Relaxed point defects in Si3N4 (P63/m)

Each is one defect in a periodic cell, named by the atoms that it adds and removes. Nearby atoms may have rearranged, and its site needn't be the most stable one. Unless it was free, the lattice is the bulk crystal's, which may come from another functional.

One interstitial H atom (HN16Si12, net moment 1 μB), relaxed in r2SCAN with the lattice free:
29
Lattice="0 0 5.8068 3.8057 6.5917 0 -3.8057 6.5917 0" pbc="T T T"
Si -0.153 2.658 0.686
N 0.059 4.373 0.69
Si 1.65 5.047 0.686
Si -1.321 5.413 0.686
N 1.469 6.774 0.684
N -2.372 8.542 0.684
N 1.08 10.985 0.684
N -0.961 2.155 2.136
N 2.49 4.598 2.136
N -1.352 6.365 2.136
Si 1.442 7.725 2.136
Si -1.535 8.091 2.136
N 0.059 8.767 2.136
Si 0.27 10.485 2.136
Si -0.153 2.658 3.587
N 0.059 4.373 3.583
Si 1.65 5.047 3.587
Si -1.321 5.413 3.587
N 1.469 6.774 3.588
N -2.372 8.542 3.588
N 1.08 10.985 3.588
N -0.977 2.183 5.04
N 2.473 4.57 5.04
N -1.319 6.365 5.04
H -3.747 6.571 5.04
Si 1.441 7.727 5.04
Si -1.533 8.091 5.04
N 0.059 8.767 5.04
Si 0.269 10.484 5.04
